Relaxed structures from a DFT study of As on O's site in SiO2 (P3221)

They can include metastable forms and reference structures, such as a clean host or a free molecule. Learned potentials proposed many of the starting structures, and made any amorphous part.

A periodic cell (AsO95Si48, charge -1), relaxed in HSE06:
144
Lattice="-12.2981 4.2602 0 -2.4596 -12.7805 0 7.3788 4.2602 10.8321" pbc="T T T"
Si -8.516 -6.293 0.009
Si -11.018 -2.014 0.033
Si -6.061 -2.028 0.042
Si -13.491 -6.29 0.104
O -4.58 -10.321 0.631
O -11.984 -6.06 0.623
O -2.168 -6.018 0.648
O -11.995 2.452 0.64
O -7.05 2.587 0.567
O -7.086 -5.949 0.675
O -9.561 -1.755 0.66
O -4.631 -1.777 0.728
O -9.488 1.811 1.024
O -2.163 -2.489 1.133
O -4.614 1.81 1.118
O -9.521 -6.734 1.196
O -4.629 -6.744 1.157
O -12.028 -2.513 1.193
O -7.094 -2.531 1.169
O -2.123 -10.829 1.384
Si -10.916 1.968 1.738
Si -6.076 2.06 1.739
Si -10.987 -6.512 1.807
Si -6.074 -6.478 1.813
Si -1.18 -6.477 1.835
Si -8.544 -2.256 1.802
Si -3.646 -10.725 1.875
Si -3.579 -2.263 1.853
O -11.302 0.517 2.333
O -9.046 -3.641 2.446
O -6.649 0.691 2.37
O -11.489 -7.886 2.471
O -6.588 -7.861 2.456
O -1.753 -7.806 2.542
O -4.057 -3.655 2.503
O -1.665 0.654 2.489
O -10.951 -5.371 2.949
O -1.065 -5.288 2.915
O 1.471 -1.186 2.908
O -8.473 -1.114 2.933
O -6.002 3.157 2.92
O -3.692 -9.576 3.003
O -5.978 -5.367 2.976
O -3.475 -1.147 3.009
Si -0.044 -4.182 3.498
Si -7.547 0.049 3.547
Si -7.522 -8.508 3.599
Si -5.023 -4.256 3.648
Si -10 -4.246 3.593
Si -9.961 4.23 3.609
Si -2.691 -8.5 3.661
Si -2.557 0.001 3.669
O -0.796 -2.842 3.932
O -8.455 -7.369 4.25
O -10.913 -3.072 4.198
O -8.484 1.163 4.232
O -5.946 -3.087 4.251
O -3.528 1.129 4.291
O 1.368 1.081 4.257
O -3.644 -7.417 4.361
O -1.733 -9.206 4.748
O 0.758 -4.843 4.738
O -6.595 -0.575 4.676
O -9.087 -4.879 4.763
O -4.145 -4.926 4.814
O -1.585 -0.554 4.818
O -9.013 3.646 4.777
O -4.154 3.622 4.76
Si -0.973 -1.981 5.331
Si -8.56 -6.257 5.409
Si 1.285 -6.225 5.366
Si -6.082 -1.932 5.372
Si 1.262 2.207 5.405
Si -8.495 2.263 5.416
Si -3.612 2.261 5.432
Si -3.657 -6.287 5.51
O 0.56 -1.718 5.885
O -9.577 -1.708 6.037
O -7.01 2.475 6.005
O -2.188 -6.221 6.14
O -7.127 -6.012 6.097
O -4.685 -1.576 6.055
O -2.164 2.537 6.081
O 2.71 2.486 6.055
O 0.31 -6.802 6.503
O -7.141 -2.451 6.473
O -7.122 6.007 6.54
O 2.885 -2.478 6.647
O 0.264 1.705 6.568
O -4.593 1.773 6.615
O -4.679 -6.702 6.685
As -1.954 -3.256 6.821
Si -8.565 -2.238 7.172
Si 1.369 -2.247 7.178
Si -6.069 1.973 7.216
Si -1.179 1.977 7.232
Si 3.733 2.001 7.202
Si -1.098 -6.619 7.251
Si -6.159 -6.533 7.279
Si -3.814 -2.22 7.279
O -9.065 -3.632 7.812
O -6.608 0.596 7.848
O -4.199 4.822 7.842
O -1.538 -8.034 7.889
O 0.905 -3.634 7.861
O -4.764 -3.397 7.898
O -1.751 0.622 7.869
O 3.235 0.626 7.862
O 1.36 -1.123 8.348
O 3.825 -5.418 8.363
O -3.761 -1.045 8.42
O -6.051 3.074 8.397
O -1.044 3.086 8.398
O 3.84 3.121 8.353
O -0.92 -5.568 8.458
O -6.177 -5.494 8.512
Si 2.335 -8.531 8.993
Si -0.083 -4.276 8.976
Si -7.518 -0.043 9.016
Si -2.677 -0.036 9.018
Si 2.308 -0.015 9.015
Si -5.107 4.213 9.029
Si -0.083 4.212 9.027
Si -5.298 -4.275 9.103
O -0.986 5.416 9.591
O 1.405 -7.418 9.677
O 3.868 -3.175 9.707
O -3.54 1.124 9.731
O 1.409 1.129 9.704
O -6.03 5.36 9.67
O -0.991 -3.253 9.823
O -4.094 -4.864 10.012
O -6.236 -3.343 10.019
O 0.929 -4.878 10.11
O -6.577 -0.712 10.142
O -1.702 -0.717 10.112
O 3.255 -0.662 10.146
O 5.743 3.61 10.129
O -4.167 3.61 10.19
O 0.791 3.612 10.24
Si -1.098 6.57 10.71
Si 1.345 -6.257 10.795
Si 3.767 -2.024 10.826
Si 6.232 2.239 10.812

A periodic cell (AsO95Si48, net moment 1 μB), relaxed in HSE06:
144
Lattice="-12.2981 4.2602 0 -2.4596 -12.7805 0 7.3788 4.2602 10.8321" pbc="T T T"
Si -6.108 -10.516 0.01
Si -3.672 -6.264 0.017
Si -8.565 -6.249 0.005
Si -6.001 -2.029 0.011
As -9.414 -1.041 0.438
O -12.002 2.454 0.5
O -4.527 -1.792 0.61
O -4.657 -10.284 0.664
O -12.029 -5.98 0.667
O -7.128 -5.993 0.676
O -2.245 -6.026 0.709
O -7.06 2.564 0.701
O -2.192 -10.992 1.137
O -9.58 -6.786 1.136
O -12.133 -2.699 1.129
O -9.538 1.885 1.096
O -4.688 -6.769 1.157
O -6.89 -2.619 1.229
O -2.107 -2.495 1.19
O -4.64 1.716 1.161
Si -11.018 2.04 1.706
Si -3.641 -10.79 1.809
Si -1.229 -6.568 1.832
Si -11.019 -6.518 1.801
Si -6.12 -6.496 1.826
Si -3.573 -2.274 1.82
Si -6.077 1.983 1.837
Si -8.342 -2.38 1.911
O -11.556 -7.899 2.423
O -8.967 -3.774 2.428
O -11.483 0.639 2.355
O -1.672 0.598 2.45
O -6.637 -7.875 2.469
O -1.782 -7.903 2.521
O -4.088 -3.65 2.48
O -6.641 0.602 2.454
O -1.018 -5.421 2.941
O 1.269 -1.092 2.858
O -3.595 -9.702 2.999
O -10.908 -5.429 2.986
O -6.007 -5.373 2.978
O -3.542 -1.143 2.971
O -5.965 3.073 3.017
O -8.212 -1.412 3.204
Si -0.082 -4.262 3.538
Si -7.519 -8.536 3.641
Si -9.943 -4.302 3.605
Si -5.047 -4.257 3.631
Si -2.595 -0.016 3.623
Si -10.045 4.238 3.554
Si -2.687 -8.559 3.672
Si -7.467 -0.068 3.671
O -10.844 -3.114 4.21
O -1.019 -3.13 4.191
O -8.578 0.972 4.206
O -8.466 -7.419 4.308
O -3.632 -7.443 4.339
O -5.954 -3.089 4.27
O -3.51 1.126 4.292
O 1.364 1.112 4.263
O 0.884 -4.865 4.679
O -9.122 3.516 4.658
O -1.724 -9.182 4.804
O -9.033 -4.905 4.791
O -4.146 -4.918 4.795
O -1.661 -0.659 4.772
O -6.463 -0.532 4.848
O -4.083 3.644 4.773
Si -8.593 2.149 5.31
Si -8.529 -6.282 5.448
Si 1.364 -6.244 5.358
Si -6.013 -1.97 5.432
Si -1.119 -2.047 5.378
Si 1.293 2.225 5.427
Si -3.593 2.262 5.435
Si -3.652 -6.295 5.471
O -7.08 2.332 5.811
O -9.499 -1.757 6.044
O -4.546 -1.763 6.049
O 0.325 -1.798 6.043
O -7.085 -6.05 6.117
O -2.18 -6.078 6.082
O -2.147 2.503 6.097
O 2.751 2.489 6.053
O 0.323 -6.702 6.499
O -2.116 -2.607 6.516
O -7.036 -2.466 6.579
O 2.78 -2.518 6.565
O 0.305 1.708 6.592
O -4.63 1.812 6.587
O -7.089 6.028 6.597
O -4.638 -6.761 6.657
Si -6.146 2.039 7.085
Si -1.107 -6.509 7.206
Si -3.553 -2.327 7.18
Si 1.328 -2.268 7.214
Si -8.5 -2.235 7.213
Si 3.755 2.026 7.227
Si -6.093 -6.523 7.298
Si -1.128 2.028 7.251
O -4.149 -3.68 7.804
O -1.51 -7.905 7.899
O -9.023 -3.603 7.884
O 0.83 -3.635 7.897
O 3.249 0.648 7.878
O -6.604 0.726 7.891
O -1.675 0.687 7.946
O -6.282 3.348 8.013
O -4.154 4.895 7.984
O -1.055 -5.368 8.347
O 1.388 -1.127 8.349
O -0.992 3.204 8.346
O -6.018 -5.384 8.437
O 3.856 -5.356 8.351
O -3.433 -1.237 8.35
O 3.827 3.177 8.353
Si -5.339 4.291 8.903
Si 2.299 -8.472 9.017
Si -5.058 -4.231 9.017
Si -0.142 -4.238 9.034
Si -7.532 0.048 9.019
Si -2.628 -0.029 9.025
Si 2.311 0.007 9.015
Si -0.035 4.301 9.041
O 1.356 -7.324 9.637
O -3.722 1.001 9.595
O 1.375 1.15 9.65
O -6.189 5.484 9.568
O -0.913 5.531 9.615
O -5.976 -3.075 9.657
O -1.076 -3.079 9.65
O 3.801 -3.113 9.685
O -4.758 3.38 10.079
O 0.737 -4.865 10.233
O -4.07 -4.795 10.159
O -6.6 -0.588 10.172
O -1.712 -0.594 10.225
O 3.216 -0.619 10.194
O 0.844 3.626 10.225
O 5.645 3.692 10.218
Si -3.929 2.149 10.706
Si -6.089 -1.966 10.825
Si 6.171 2.282 10.786
Si -1.095 6.608 10.805

A periodic cell (AsO95Si48, charge +1), relaxed in HSE06:
144
Lattice="-12.2981 4.2602 0 -2.4596 -12.7805 0 7.3788 4.2602 10.8321" pbc="T T T"
Si -6.103 -10.533 0.019
Si -8.586 -6.332 0.016
Si -3.65 -6.273 0.004
Si -5.908 -2.009 0
As -9.368 -1.009 0.28
O -11.979 2.427 0.508
O -12.018 -5.99 0.64
O -4.647 -10.303 0.656
O -7.142 -6.064 0.665
O -2.207 -6.061 0.683
O -4.473 -1.76 0.652
O -7.062 2.629 0.749
O -2.177 -10.996 1.14
O -4.666 -6.765 1.145
O -9.522 1.81 1.083
O -9.597 -6.847 1.161
O -12.065 -2.609 1.163
O -6.857 -2.617 1.179
O -2.071 -2.479 1.24
O -4.642 1.721 1.175
Si -10.998 2.016 1.715
Si -3.628 -10.783 1.807
Si -11.038 -6.526 1.803
Si -6.105 -6.521 1.811
Si -1.211 -6.549 1.845
Si -8.3 -2.4 1.834
Si -3.533 -2.247 1.877
Si -6.063 2.019 1.862
O -11.425 0.577 2.336
O -8.982 -3.741 2.363
O -11.627 -7.862 2.471
O -6.585 -7.894 2.491
O -1.718 -7.899 2.531
O -4.073 -3.622 2.515
O -6.657 0.637 2.453
O -1.653 0.617 2.475
O -6.006 -5.365 2.931
O -1.038 -5.388 2.94
O 1.288 -1.13 2.876
O -3.579 -9.672 2.975
O -10.909 -5.401 2.95
O -8.363 -1.285 2.995
O -3.519 -1.11 3.022
O -5.924 3.077 3.062
Si -0.069 -4.253 3.539
Si -9.943 -4.281 3.567
Si -5.063 -4.261 3.621
Si -7.536 -0.034 3.624
Si -10.086 4.24 3.605
Si -7.48 -8.522 3.671
Si -2.663 -8.547 3.661
Si -2.563 0.021 3.665
O -10.833 -3.086 4.164
O -6.019 -3.113 4.231
O -0.967 -3.076 4.158
O -8.635 0.995 4.187
O -8.439 -7.394 4.301
O -3.608 -7.422 4.314
O 1.289 1.065 4.358
O -3.436 1.18 4.363
O -9.011 -4.875 4.736
O 0.858 -4.869 4.702
O -9.135 3.532 4.693
O -1.724 -9.186 4.802
O -4.187 -4.918 4.807
O -6.587 -0.607 4.789
O -1.627 -0.627 4.806
O -4.056 3.684 4.83
Si -8.619 2.149 5.321
Si 1.346 -6.259 5.353
Si -8.514 -6.243 5.424
Si -6.073 -2.008 5.407
Si -1.111 -2.035 5.382
Si -3.666 -6.294 5.464
Si 1.272 2.238 5.472
Si -3.575 2.308 5.507
O -7.094 2.293 5.797
O -4.603 -1.785 6.016
O -2.199 -6.063 6.087
O -7.074 -5.997 6.097
O -9.524 -1.774 6.051
O 0.31 -1.795 6.09
O 2.749 2.489 6.055
O -2.172 2.58 6.265
O 0.294 -6.772 6.462
O -2.155 -2.623 6.464
O -4.648 -6.789 6.646
O -7.069 -2.507 6.572
O 2.767 -2.536 6.579
O -4.644 1.831 6.616
O -7.075 6.079 6.579
O 0.303 1.836 6.707
Si -3.589 -2.343 7.136
Si -6.172 2.035 7.084
Si -1.126 -6.552 7.181
Si -8.523 -2.257 7.219
Si 1.323 -2.279 7.245
Si 3.766 2.025 7.219
Si -6.104 -6.513 7.276
Si -1.141 2.036 7.372
O -1.589 -7.972 7.829
O -4.157 -3.691 7.8
O 3.282 0.622 7.841
O 3.248 -7.882 7.89
O 0.808 -3.647 7.91
O -6.604 0.717 7.893
O -4.206 4.909 7.945
O -1.643 0.644 7.985
O -6.338 3.354 8.001
O -3.465 -1.237 8.3
O -1.026 -5.455 8.36
O -6.012 -5.404 8.442
O 3.854 -5.374 8.35
O 1.408 -1.133 8.377
O 3.82 3.144 8.381
O -1.038 3.107 8.641
Si -5.389 4.311 8.864
Si 2.291 -8.495 9.036
Si -0.148 -4.286 9.038
Si -5.069 -4.234 9.014
Si -2.624 -0.096 9.023
Si -7.538 0.033 9.014
Si 2.361 0.001 9.003
Si 0.006 4.312 9.083
O -5.991 -3.078 9.644
O -3.673 0.991 9.606
O 1.461 1.185 9.634
O -6.211 5.48 9.594
O -0.849 5.552 9.648
O 1.337 -7.356 9.656
O -1.12 -3.156 9.655
O 3.797 -3.12 9.671
O -4.765 3.38 10.02
O 0.746 -4.883 10.238
O -4.095 -4.792 10.18
O -1.743 -0.674 10.235
O -6.597 -0.587 10.171
O 3.263 -0.614 10.189
O 5.656 3.688 10.234
O 0.907 3.659 10.259
Si -3.982 2.151 10.651
Si -6.09 -1.973 10.816
Si 6.181 2.282 10.81
Si -1.075 6.637 10.829

A periodic cell (AsO95Si48, charge +2, net moment 1 μB), relaxed in HSE06:
144
Lattice="-12.2981 4.2602 0 -2.4596 -12.7805 0 7.3788 4.2602 10.8321" pbc="T T T"
Si -8.542 -6.26 0.034
Si -10.973 -1.979 0.001
Si -1.177 -1.994 0.014
Si -13.396 -6.289 0.057
O -2.134 -6.184 0.428
O -4.536 -2.018 0.531
O -12.056 2.814 0.503
O -4.565 -10.23 0.569
O -7.045 -6.022 0.581
O -9.496 -1.747 0.598
O -11.952 -6.069 0.719
O -7.119 2.434 0.773
O -9.644 1.751 1.044
O -4.592 -6.765 1.136
O -7.033 -2.556 1.096
O -4.572 1.876 1.107
O -2.139 -11.053 1.181
O -11.972 -2.344 1.224
O -9.48 -6.733 1.256
O -2.008 -2.655 1.433
Si -11.057 2.188 1.622
Si -1.2 -6.463 1.704
Si -8.478 -2.242 1.742
Si -3.596 -10.707 1.769
Si -6.055 -6.507 1.759
Si -3.679 -2.258 1.847
Si -5.992 2.018 1.844
Si -10.939 -6.495 1.893
O 0.398 -3.388 2.092
O -6.592 -7.868 2.419
O -9.039 -3.566 2.449
O -1.624 -7.749 2.543
O -6.317 0.574 2.505
O -1.711 0.73 2.451
O -11.427 -7.867 2.591
O -4.051 -3.611 2.595
Si -1.097 -3.584 2.632
O -1.401 -5.137 2.653
O -3.59 -1.005 2.819
O -3.518 -9.548 2.879
O -5.98 -5.367 2.9
O -8.344 -1.069 2.851
O 1.37 -1.077 2.867
O -10.91 -5.319 2.998
O -5.962 3.138 3.005
Si -7.517 -8.447 3.602
Si -2.611 -8.446 3.614
Si -9.964 -4.177 3.615
Si -7.361 -0.02 3.569
Si -2.716 0.152 3.558
Si -10.029 4.293 3.621
Si -5.094 -4.276 3.662
O -1.401 -2.913 4.034
O -8.251 1.229 4.108
O -8.464 -7.299 4.22
O -6.033 -3.107 4.236
O 1.295 1.147 4.226
O -3.677 1.271 4.174
O -3.58 -7.349 4.275
O -10.882 -3.005 4.276
As 1.523 -4.144 4.638
O -1.715 -9.122 4.767
O -9.021 -4.789 4.769
O -1.868 -0.487 4.776
O -9.242 3.563 4.843
O -4.127 3.768 4.794
O -4.217 -4.891 4.853
O -6.688 -0.687 4.869
Si -1.347 -1.901 5.313
Si -8.622 2.181 5.334
Si -8.517 -6.187 5.389
Si -3.728 2.334 5.398
Si 1.23 2.263 5.394
Si -3.662 -6.273 5.469
Si -6.078 -2.06 5.463
Si 1.462 -6.324 5.588
O 0.157 -1.748 5.883
O -7.065 -5.962 6.048
O -4.612 -1.749 6.039
O 2.7 2.463 6.013
O -2.205 -6.002 6.095
O 2.404 -2.958 6.087
O -2.3 2.452 6.118
O -9.429 -2.162 6.316
O -4.852 1.834 6.438
O -7.453 2.414 6.369
O -2.203 -2.498 6.524
O 0.209 1.748 6.527
O -7.083 6.113 6.535
O -4.649 -6.804 6.626
O 0.264 -6.657 6.585
O -6.937 -2.682 6.677
Si 1.128 -2.323 7.028
Si -6.108 -6.497 7.232
Si -1.201 -6.513 7.243
Si -3.64 -2.26 7.223
Si -1.225 1.98 7.223
Si 3.752 2.065 7.158
Si -6.194 1.975 7.296
Si -8.34 -2.523 7.436
O -1.658 -7.938 7.825
O -4.131 -3.653 7.848
O 0.563 -3.612 7.765
O -1.702 0.603 7.904
O 3.349 0.688 7.873
O -4.262 4.934 7.858
O 1.608 -1.2 8.033
O -6.532 0.552 7.953
O -8.786 -3.866 8.204
O 3.756 3.242 8.263
O -5.998 -5.403 8.413
O -3.559 -1.157 8.393
O -6.049 3.108 8.429
O -1.093 3.104 8.371
O 3.991 -5.576 8.485
O -1.15 -5.445 8.454
Si 2.381 -0.066 8.894
Si -5.029 -4.276 9.033
Si -0.237 -4.254 9.028
Si -5.094 4.243 9.037
Si -0.092 4.192 9
Si 2.237 -8.554 9.1
Si -7.464 -0.1 9.096
Si -2.639 -0.016 9.062
O 1.391 -7.293 9.606
O 3.755 -3.28 9.613
O 1.35 0.962 9.585
O -5.932 -3.128 9.712
O -1.154 -3.131 9.711
O -3.585 1.112 9.722
O -0.975 5.326 9.715
O -6.035 5.339 9.797
O -4.056 -4.922 10.149
O 0.833 -4.798 10.101
O 3.244 -0.748 10.061
O 0.9 3.507 10.081
O -4.093 3.647 10.142
O -1.704 -0.631 10.221
O -6.527 -0.62 10.295
O 5.254 3.455 10.422
Si 3.738 -2.122 10.729
Si 1.338 2.105 10.725
Si 1.348 -6.169 10.771
Si -1.12 6.477 10.82

A periodic cell (AsO95Si48, charge +3), relaxed in HSE06:
144
Lattice="-12.2981 4.2602 0 -2.4596 -12.7805 0 7.3788 4.2602 10.8321" pbc="T T T"
Si -6.117 -10.501 0.009
Si -8.55 -6.224 0.025
Si -1.19 -2.01 0.004
Si -13.428 -6.26 0.053
O -2.154 -6.189 0.399
O -12.048 2.759 0.473
O -4.644 -10.3 0.616
O -7.044 -6.031 0.563
O -4.519 -1.962 0.568
O -9.532 -1.776 0.572
O -11.983 -6.03 0.71
O -7.151 2.476 0.784
O -9.635 1.664 0.981
O -4.606 -6.801 1.104
O -7.029 -2.458 1.097
O -2.167 -11.048 1.169
O -12 -2.384 1.201
O -4.655 1.77 1.18
O -9.493 -6.653 1.255
O -1.993 -2.657 1.451
Si -11.035 2.14 1.572
Si -6.062 -6.534 1.741
Si -1.229 -6.49 1.678
Si -8.513 -2.296 1.695
Si -3.622 -10.743 1.783
Si -10.959 -6.446 1.875
Si -3.667 -2.259 1.876
Si -6.072 2.042 1.889
O 0.437 -3.427 2.11
O -6.603 -7.887 2.419
O -9.011 -3.655 2.381
O -11.407 -7.844 2.548
O -1.672 -7.768 2.518
O -1.675 0.673 2.477
O -1.408 -5.16 2.624
O -4.057 -3.622 2.592
Si -1.076 -3.617 2.618
O -6.56 0.673 2.633
O 1.436 -1.11 2.803
O -3.552 -9.582 2.89
O -5.98 -5.389 2.876
O -8.469 -1.167 2.884
O -3.587 -1.028 2.875
O -10.954 -5.29 3.006
O -6.003 3.162 3.039
Si -2.627 -8.483 3.607
Si -7.521 -8.44 3.621
Si -5.097 -4.308 3.648
Si -9.949 -4.181 3.584
Si -7.464 -0.171 3.617
Si -2.685 0.122 3.592
Si -9.983 4.269 3.559
O -1.327 -2.987 4.054
O -8.454 -7.279 4.231
O -6.047 -3.153 4.245
O -10.793 -2.913 4.198
O -3.625 1.261 4.203
O -3.591 -7.405 4.305
O -8.631 0.861 4.34
O 1.347 1.067 4.25
As 1.774 -3.873 4.643
O -1.684 -9.174 4.715
O -9.124 3.485 4.719
O -4.221 -4.924 4.834
O -9.045 -4.778 4.773
O -1.836 -0.542 4.799
O -4.144 3.75 4.811
O -6.713 -0.764 4.886
Si -1.344 -1.966 5.322
Si -8.513 -6.17 5.399
Si -8.601 2.179 5.414
Si 1.273 2.233 5.373
Si -3.654 2.343 5.412
Si -3.675 -6.3 5.469
Si 1.579 -6.252 5.505
Si -6.067 -2.131 5.489
O 0.166 -1.863 5.91
O -4.603 -1.783 6.034
O 2.741 2.465 5.99
O -2.212 -6.003 6.065
O -7.062 -5.932 6.05
O -2.208 2.516 6.082
O 2.427 -2.847 6.247
O -7.261 2.319 6.189
O -9.348 -2.111 6.268
O 0.302 -6.384 6.44
O -2.202 -2.565 6.524
O 0.264 1.72 6.517
O -4.702 1.8 6.517
O -4.656 -6.796 6.644
O -7.064 6.117 6.556
O -6.915 -2.731 6.72
Si -6.117 -6.479 7.241
Si -1.152 -6.441 7.181
Si -3.63 -2.281 7.228
Si 1.082 -2.278 7.16
Si -1.159 2.024 7.207
Si 3.761 2.051 7.159
Si -6.092 1.937 7.284
Si -8.329 -2.522 7.45
O -1.495 -7.897 7.779
O 3.335 0.651 7.833
O -4.137 -3.655 7.873
O 0.627 -3.604 7.888
O -6.521 0.54 7.935
O -1.691 0.672 7.897
O -4.283 4.953 7.862
O 1.482 -1.101 8.115
O -8.863 -3.841 8.191
O -0.972 3.167 8.327
O 3.737 3.199 8.294
O -6.024 -5.387 8.425
O -1.151 -5.404 8.413
O -3.517 -1.146 8.357
O -6.075 3.114 8.374
O 3.985 -5.563 8.48
Si 2.361 -0.004 8.925
Si 0.018 4.269 8.946
Si -5.062 -4.256 9.047
Si -2.625 0.012 9.031
Si -5.127 4.244 9.02
Si 2.196 -8.564 9.119
Si -0.262 -4.258 9.092
Si -7.477 -0.076 9.084
O 3.738 -3.232 9.546
O 1.315 -7.332 9.643
O 1.378 1.074 9.592
O -0.885 5.421 9.616
O -5.963 -3.088 9.697
O -1.194 -3.121 9.724
O -3.614 1.103 9.688
O -6.087 5.319 9.789
O 3.213 -0.718 10.078
O -4.139 3.631 10.129
O 0.957 3.614 10.098
O -4.116 -4.895 10.191
O 0.726 -4.857 10.21
O -1.676 -0.592 10.187
O -6.57 -0.585 10.308
O 5.265 3.463 10.428
Si 3.715 -2.111 10.706
Si 1.365 2.203 10.74
Si -3.636 2.26 10.808
Si -1.121 6.492 10.783

A periodic cell (AsO95Si48, charge +1), relaxed in HSE06:
144
Lattice="-12.2981 4.2602 0 -2.4596 -12.7805 0 7.3788 4.2602 10.8321" pbc="T T T"
Si -13.387 -6.295 0.05
Si -8.537 -6.278 0.031
Si -10.967 -1.983 0.003
Si -1.181 -2.015 0.039
O -2.125 -6.169 0.442
O -4.538 -2.034 0.549
O -12.058 2.82 0.501
O -4.55 -10.237 0.563
O -7.046 -6.027 0.59
O -9.485 -1.754 0.579
O -11.943 -6.058 0.708
O -7.107 2.411 0.779
O -9.643 1.775 1.049
O -4.582 -6.739 1.142
O -7.043 -2.631 1.06
O -4.555 1.89 1.106
O -2.127 -11.047 1.184
O -9.48 -6.753 1.248
O -11.967 -2.325 1.232
O -2.005 -2.673 1.443
Si -11.06 2.194 1.627
Si -1.192 -6.443 1.722
Si -8.465 -2.247 1.728
Si -3.587 -10.704 1.771
Si -6.046 -6.495 1.766
Si -10.937 -6.504 1.885
Si -3.66 -2.262 1.859
Si -5.972 2.012 1.852
O 0.394 -3.389 2.058
O -6.561 -7.863 2.429
O -1.615 -7.743 2.543
O -9.064 -3.544 2.455
O -6.26 0.573 2.527
O -1.698 0.74 2.468
O -11.447 -7.875 2.563
O -4.06 -3.602 2.617
O -1.404 -5.132 2.682
Si -1.059 -3.585 2.694
O -8.259 -1.053 2.777
O -3.578 -0.993 2.814
O -3.512 -9.534 2.869
O -5.981 -5.359 2.911
O 1.347 -1.068 2.869
O -10.895 -5.341 2.995
O -5.943 3.156 2.988
Si -7.504 -8.44 3.6
Si -2.605 -8.437 3.613
Si -9.982 -4.171 3.622
Si -7.358 0.006 3.567
Si -2.715 0.162 3.568
Si -10.034 4.292 3.618
Si -5.098 -4.269 3.68
O -1.478 -2.816 4.006
O -8.164 1.312 4.068
O -8.451 -7.291 4.209
O 1.297 1.162 4.215
O -3.681 1.292 4.162
O -3.577 -7.339 4.268
O -10.943 -3.067 4.293
O -6.045 -3.109 4.256
As 1.445 -4.244 4.571
O -9.001 -4.785 4.746
O -1.725 -9.12 4.772
O -1.892 -0.445 4.816
O -9.236 3.582 4.832
O -4.128 3.776 4.804
O -4.224 -4.894 4.869
O -6.715 -0.682 4.878
Si -1.345 -1.869 5.325
Si -8.64 2.176 5.319
Si -8.512 -6.177 5.376
Si -3.738 2.336 5.401
Si 1.225 2.264 5.394
Si -3.658 -6.277 5.476
Si -6.106 -2.05 5.474
Si 1.429 -6.298 5.562
O 0.137 -1.666 5.911
O -4.635 -1.741 6.048
O 2.688 2.464 6.025
O -7.065 -5.958 6.051
O -2.209 -6.021 6.113
O 2.417 -2.917 6.084
O -2.313 2.452 6.13
O -9.48 -2.256 6.336
O -4.864 1.834 6.435
O -7.461 2.438 6.359
O -2.215 -2.489 6.52
O 0.195 1.745 6.519
O -7.084 6.12 6.513
O -4.656 -6.825 6.617
O 0.269 -6.741 6.604
O -6.956 -2.675 6.691
Si 1.141 -2.328 6.983
Si -6.109 -6.506 7.229
Si -1.179 -6.535 7.243
Si -3.65 -2.258 7.217
Si -1.233 1.974 7.227
Si 3.757 2.062 7.153
Si -6.217 1.981 7.28
Si -8.373 -2.535 7.436
O -1.673 -7.945 7.845
O -4.137 -3.655 7.839
O 0.567 -3.59 7.767
O -6.552 0.555 7.94
O -1.715 0.599 7.91
O 3.368 0.675 7.855
O -4.275 4.928 7.851
O 1.608 -1.211 8.028
O -8.753 -3.877 8.255
O 3.775 3.228 8.268
O -5.982 -5.422 8.416
O -3.57 -1.164 8.397
O -6.054 3.1 8.429
O -1.095 3.089 8.382
O 3.96 -5.569 8.471
O -1.131 -5.456 8.45
Si 2.391 -0.084 8.868
Si -5.014 -4.29 9.031
Si -0.218 -4.257 9.009
Si -5.099 4.234 9.036
Si -0.095 4.176 9.017
Si 2.25 -8.57 9.114
Si -7.477 -0.107 9.08
Si -2.646 -0.029 9.067
O 1.398 -7.311 9.617
O 3.764 -3.286 9.636
O 1.377 0.962 9.56
O -5.918 -3.154 9.726
O -1.145 -3.155 9.719
O -3.592 1.091 9.741
O -0.985 5.3 9.739
O -6.028 5.328 9.807
O 3.261 -0.749 10.045
O -4.023 -4.933 10.132
O 0.857 -4.803 10.084
O 0.896 3.487 10.098
O -4.082 3.633 10.123
O -1.703 -0.651 10.216
O -6.524 -0.64 10.265
O 5.242 3.43 10.441
Si 3.751 -2.112 10.732
Si 1.347 2.077 10.724
Si 1.361 -6.171 10.763
Si -1.11 6.469 10.828
